Relaxed crystal structures

YCuZnAs2 (P3m1), relaxed in HSE06:
{"group": "P3m1", "cell": {"a": 4.114, "c": 6.724}, "sites": [["Y", "1a", 0, 0, 0], ["Cu", "1b", "1/3", "2/3", 0.3441], ["Zn", "1c", "2/3", "1/3", 0.6045], ["As", "1b", "1/3", "2/3", 0.7341], ["As", "1c", "2/3", "1/3", 0.2343]]}

Cs4ZnSnSb2Te2 (Pccm), relaxed in HSE06:
{"group": "Pccm", "cell": {"a": 8.035, "b": 15.481, "c": 7.386}, "sites": [["Cs", "4q", 0.1753, 0.3531, 0], ["Cs", "4q", 0.322, 0.8618, 0], ["Zn", "2e", 0, 0, 0.25], ["Sn", "2h", 0.5, 0.5, 0.25], ["Te", "4q", 0.171, 0.0961, 0], ["Sb", "4q", 0.3214, 0.6028, 0]]}

RbZnAuTe2 (Cmme), relaxed in HSE06:
{"group": "Cmme", "cell": {"a": 6.607, "b": 14.558, "c": 7.169}, "sites": [["Rb", "4g", 0, 0.25, 0.7425], ["Au", "4d", 0, 0, 0.5], ["Zn", "4a", 0.25, 0, 0], ["Te", "8m", 0, 0.1051, 0.2077]]}

Cs4ZnSnBi2Te2 (Pccm), relaxed in HSE06:
{"group": "Pccm", "cell": {"a": 8.103, "b": 15.615, "c": 7.469}, "sites": [["Cs", "4q", 0.1793, 0.3524, 0], ["Cs", "4q", 0.3215, 0.8649, 0], ["Zn", "2e", 0, 0, 0.25], ["Sn", "2h", 0.5, 0.5, 0.25], ["Te", "4q", 0.1684, 0.0953, 0], ["Bi", "4q", 0.3178, 0.6066, 0]]}

Cs4ZnPbBi2Te2 (Pccm), relaxed in HSE06:
{"group": "Pccm", "cell": {"a": 8.116, "b": 15.687, "c": 7.541}, "sites": [["Cs", "4q", 0.1817, 0.351, 0], ["Cs", "4q", 0.3214, 0.8662, 0], ["Zn", "2e", 0, 0, 0.25], ["Pb", "2h", 0.5, 0.5, 0.25], ["Te", "4q", 0.1675, 0.0948, 0], ["Bi", "4q", 0.3119, 0.6099, 0]]}

Cs4HfZnBi2Te2 (Pccm), relaxed in r2SCAN:
{"group": "Pccm", "cell": {"a": 8.159, "b": 15.676, "c": 7.285}, "sites": [["Cs", "4q", 0.1573, 0.3436, 0], ["Cs", "4q", 0.3219, 0.8618, 0], ["Zn", "2e", 0, 0, 0.25], ["Hf", "2h", 0.5, 0.5, 0.25], ["Te", "4q", 0.1718, 0.0937, 0], ["Bi", "4q", 0.3178, 0.6051, 0]]}

Cs4BiZnInTe3 (Pma2), relaxed in HSE06:
{"group": "Pma2", "cell": {"a": 7.381, "b": 15.524, "c": 8.09}, "sites": [["Cs", "2c", 0.25, 0.3539, 0.179], ["Cs", "2c", 0.25, 0.65, 0.8291], ["Cs", "2c", 0.25, 0.8684, 0.3223], ["Cs", "2c", 0.25, 0.1437, 0.6809], ["Zn", "2a", 0, 0, -0.0048], ["In", "2b", 0, 0.5, 0.4948], ["Te", "2c", 0.25, 0.0974, 0.1655], ["Te", "2c", 0.25, 0.906, 0.824], ["Te", "2c", 0.25, 0.4029, 0.7059], ["Bi", "2c", 0.25, 0.6143, 0.3322]]}

Cs4ZnSnBi2Te2 (C2/m), relaxed in HSE06:
{"group": "C2/m", "cell": {"a": 17.512, "b": 7.468, "c": 16.21, "beta": 117.13}, "sites": [["Cs", "4i", 0.3557, 0, 0.0808], ["Cs", "4i", 0.3641, 0, 0.6043], ["Cs", "4i", 0.8563, 0, 0.2623], ["Cs", "4i", 0.8639, 0, 0.7764], ["Zn", "4g", 0, 0.2501, 0], ["Sn", "4h", 0, 0.2494, 0.5], ["Te", "4i", 0.0964, 0, 0.9639], ["Te", "4i", 0.5942, 0, 0.1312], ["Bi", "4i", 0.1076, 0, 0.4622], ["Bi", "4i", 0.609, 0, 0.6429]]}

Cs4ZnSnBi2Te2 (P-4m2), relaxed in HSE06:
{"group": "P-4m2", "cell": {"a": 4.952, "c": 17.467}, "sites": [["Cs", "2g", 0, 0.5, 0.8459], ["Cs", "2g", 0, 0.5, 0.3212], ["Zn", "1a", 0, 0, 0], ["Sn", "1c", 0.5, 0.5, 0.5], ["Te", "2g", 0, 0.5, 0.0801], ["Bi", "2g", 0, 0.5, 0.5974]]}

Cs4ZnSnBi2Te2 (C2), relaxed in HSE06:
{"group": "C2", "cell": {"a": 17.335, "b": 8.147, "c": 7.457, "beta": 115.56}, "sites": [["Cs", "4c", 0.3622, 0.179, 0.6196], ["Cs", "4c", 0.6444, 0.828, 0.8975], ["Zn", "2a", 0, 0.0201, 0], ["Sn", "2b", 0, 0.0152, 0.5], ["Bi", "4c", 0.1071, 0.1726, 0.3503], ["Te", "4c", 0.9032, 0.819, 0.1563]]}
